Relaxed structures: R-3m La2GeI2(0001) on P63mc ZnS(0001)A [4H polytype]

3 cells of La2GeI2(0001) on 4 of ZnS(0001)A, with [1-100] along [11-20]; the film is strained by −2.1% and −2.1% in the plane and +2.0% along its normal. The learned potential PET-MAD placed the film on the substrate, for up to three pairs of terminations. DFT then relaxed up to 6 Å on each side of the interface, with the rest of the substrate held and the rest of the film rigid, and the same atoms of each slab alone.

The interface (9 Ge, 18 I, 18 La, 32 S and 32 Zn atoms), relaxed in r2SCAN+rVV10:
109
Lattice="7.5918 0 0 -3.7959 6.5747 0 0 0 69.12" pbc="T T F"
S 3.794 2.159 7.086
S -1.864 5.505 7.089
S 1.863 5.505 7.089
Zn 3.795 0.009 7.966
Zn 2.279 3.515 8.022
Zn 5.309 3.516 8.02
Zn 3.794 6.139 8.021
S -0.002 0.02 10.285
S 3.795 0.003 10.312
S -1.886 3.282 10.284
S 1.881 3.282 10.284
Zn 1.915 1.089 11.07
Zn 5.675 1.089 11.069
Zn -0.002 4.406 11.069
Zn 3.793 4.387 11.081
S 1.898 1.096 13.402
S 5.694 1.096 13.402
S 0 4.383 13.402
S 3.796 4.383 13.402
Zn 0 0 14.181
Zn 3.796 0 14.181
Zn -1.898 3.287 14.181
Zn 1.898 3.287 14.181
S 0 0 16.504
S 3.796 0 16.504
S -1.898 3.287 16.504
S 1.898 3.287 16.504
Zn 0 2.192 17.284
Zn 3.796 2.192 17.284
Zn -1.898 5.479 17.284
Zn 1.898 5.479 17.284
S 0 2.192 19.614
S 3.796 2.192 19.614
S -1.898 5.479 19.614
S 1.898 5.479 19.614
Zn 0 0 20.394
Zn 3.796 0 20.394
Zn -1.898 3.287 20.394
Zn 1.898 3.287 20.394
S 0 0 22.717
S 3.796 0 22.717
S -1.898 3.287 22.717
S 1.898 3.287 22.717
Zn 1.898 1.096 23.496
Zn 5.694 1.096 23.496
Zn 0 4.383 23.496
Zn 3.796 4.383 23.496
S 1.886 1.079 25.812
S 5.694 1.113 25.812
S 0.024 4.373 25.812
S 3.8 4.38 25.875
Zn 0.004 6.572 26.538
Zn 7.571 0.025 26.626
Zn 1.89 3.249 26.627
Zn -1.857 3.291 26.626
S 0.007 6.57 28.846
S -0.035 0.107 28.961
S 1.829 3.191 28.962
S -1.774 3.263 28.961
Zn 3.829 2.219 29.501
Zn 1.92 5.435 29.501
Zn -1.933 5.481 29.5
Zn 0.007 2.187 30.277
I 4.326 2.176 32.079
I 1.637 5.03 32.079
I -2.139 5.933 32.077
S 0.009 2.189 32.639
La 6.424 0.15 34.438
La 2.364 2.193 34.438
La -1.17 4.23 34.438
Ge 5.033 2.191 36.164
Ge 1.292 4.415 36.164
Ge -2.503 6.543 36.164
La 3.805 0 37.863
La 0.009 2.192 37.863
La 3.805 4.383 37.863
I 2.538 2.19 39.974
I -1.258 4.382 39.974
I 2.538 6.573 39.974
I 1.276 0.002 43.372
I 5.072 2.193 43.372
I 1.276 4.385 43.372
La 3.805 0.001 45.483
La 0.009 2.193 45.483
La 3.805 4.384 45.483
Ge 6.336 0.001 47.187
Ge 2.54 2.192 47.187
Ge -1.256 4.384 47.187
La 1.274 0 48.893
La 5.07 2.192 48.893
La 1.274 4.383 48.893
I 0.008 2.19 51.005
I 3.804 4.382 51.005
I 0.008 6.573 51.005
I 6.337 0.002 54.403
I 2.541 2.193 54.403
I -1.255 4.385 54.403
La 1.274 0.001 56.513
La 5.07 2.193 56.513
La 1.274 4.384 56.513
Ge 3.804 0.003 58.228
Ge 0.008 2.195 58.228
Ge 3.804 4.387 58.228
La 6.335 0.002 59.929
La 2.539 2.194 59.929
La -1.257 4.385 59.929
I 1.273 0.005 62.045
I 5.069 2.196 62.045
I 1.273 4.388 62.045

The strained slab of R-3m La2GeI2(0001) alone (9 Ge, 18 I and 18 La atoms), relaxed in r2SCAN+rVV10:
45
Lattice="7.5918 0 0 -3.7959 6.5747 0 0 0 43.2" pbc="T T F"
I 0.614 1.081 6.745
I 4.41 3.272 6.745
I 0.614 5.464 6.745
La 3.143 1.081 8.859
La -0.653 3.272 8.859
La 3.143 5.464 8.859
Ge 5.673 1.08 10.56
Ge 1.877 3.272 10.56
Ge -1.919 5.463 10.56
La 0.613 1.081 12.273
La 4.409 3.272 12.273
La 0.613 5.464 12.273
I 3.142 1.079 14.384
I -0.653 3.271 14.384
I 3.142 5.462 14.384
I 5.676 1.082 17.782
I 1.88 3.274 17.782
I -1.916 5.465 17.782
La 0.613 1.082 19.892
La 4.409 3.273 19.892
La 0.613 5.465 19.892
Ge 3.144 1.081 21.597
Ge -0.651 3.273 21.597
Ge 3.144 5.465 21.597
La 5.674 1.081 23.303
La 1.879 3.272 23.303
La -1.917 5.464 23.303
I 0.612 1.079 25.415
I 4.408 3.271 25.415
I 0.612 5.462 25.415
I 3.145 1.082 28.813
I -0.651 3.274 28.813
I 3.145 5.465 28.813
La 5.674 1.082 30.923
La 1.879 3.273 30.923
La -1.917 5.465 30.923
Ge 0.612 1.084 32.638
Ge 4.408 3.276 32.638
Ge 0.612 5.467 32.638
La 3.143 1.083 34.339
La -0.653 3.274 34.339
La 3.143 5.466 34.339
I 5.673 1.085 36.455
I 1.877 3.277 36.455
I -1.919 5.468 36.455

The interface (9 Ge, 18 I, 18 La, 32 S and 32 Zn atoms), relaxed in r2SCAN+rVV10:
109
Lattice="7.5918 0 0 -3.7959 6.5747 0 0 0 69.12" pbc="T T F"
S -1.9 3.336 7.09
S -3.764 6.56 7.089
S -0.039 6.561 7.091
Zn -0.384 1.977 8.019
Zn 4.178 1.977 8.02
Zn -1.901 5.486 7.977
Zn 1.894 5.923 8.021
S 0.001 2.197 10.29
S 3.793 2.196 10.291
S -1.899 5.483 10.332
S 1.897 5.48 10.292
Zn -1.899 3.304 11.083
Zn 1.897 3.291 11.069
Zn -3.784 6.572 11.084
Zn -0.013 6.571 11.084
S 0 0 13.407
S 3.796 0 13.407
S -1.898 3.287 13.407
S 1.898 3.287 13.407
Zn 1.898 1.096 14.186
Zn 5.694 1.096 14.186
Zn 0 4.383 14.186
Zn 3.796 4.383 14.186
S 1.898 1.096 16.517
S 5.694 1.096 16.517
S 0 4.383 16.517
S 3.796 4.383 16.517
Zn 0 0 17.296
Zn 3.796 0 17.296
Zn -1.898 3.287 17.296
Zn 1.898 3.287 17.296
S 0 0 19.62
S 3.796 0 19.62
S -1.898 3.287 19.62
S 1.898 3.287 19.62
Zn 0 2.192 20.399
Zn 3.796 2.192 20.399
Zn -1.898 5.479 20.399
Zn 1.898 5.479 20.399
S 0 2.192 22.729
S 3.796 2.192 22.729
S -1.898 5.479 22.729
S 1.898 5.479 22.729
Zn 0 0 23.509
Zn 3.796 0 23.509
Zn -1.898 3.287 23.509
Zn 1.898 3.287 23.509
S 0.026 0.008 25.839
S 1.897 3.285 25.809
S 5.671 3.304 25.839
S -0.005 6.544 25.839
Zn 1.927 1.125 26.635
Zn 5.693 1.093 26.554
Zn 0.012 4.339 26.634
Zn 3.752 4.392 26.634
S 5.692 1.092 28.874
S 1.955 1.197 28.969
S 0.061 4.276 28.968
S 3.673 4.378 28.968
Zn 0.05 0.02 29.519
Zn 5.646 3.318 29.517
Zn -0.007 6.514 29.519
Zn 1.895 3.283 30.27
I 0.252 0.46 32.109
I 5.151 3.266 32.103
I 0.276 6.11 32.106
S 1.89 3.278 32.594
La 3.053 1.243 34.432
La -0.457 3.277 34.432
La 3.06 5.304 34.431
Ge 5.68 1.083 36.068
Ge -1.911 5.466 36.07
Ge 1.885 3.275 36.311
La 0.62 1.083 37.854
La 4.416 3.275 37.854
La 0.62 5.466 37.854
I 3.149 1.082 39.966
I -0.647 3.273 39.966
I 3.149 5.465 39.966
I 5.683 1.085 43.363
I 1.887 3.276 43.363
I -1.909 5.468 43.363
La 0.62 1.084 45.474
La 4.416 3.276 45.474
La 0.62 5.468 45.474
Ge 3.151 1.084 47.178
Ge -0.645 3.276 47.178
Ge 3.151 5.467 47.178
La 5.681 1.083 48.885
La 1.885 3.275 48.885
La -1.911 5.466 48.885
I 0.618 1.082 50.996
I 4.414 3.273 50.996
I 0.618 5.465 50.996
I 3.152 1.085 54.394
I -0.644 3.276 54.394
I 3.152 5.468 54.394
La 5.681 1.084 56.505
La 1.885 3.276 56.505
La -1.911 5.468 56.505
Ge 0.619 1.087 58.22
Ge 4.414 3.278 58.22
Ge 0.619 5.47 58.22
La 3.15 1.085 59.92
La -0.646 3.277 59.92
La 3.15 5.468 59.92
I 5.679 1.088 62.036
I 1.884 3.279 62.036
I -1.912 5.471 62.036
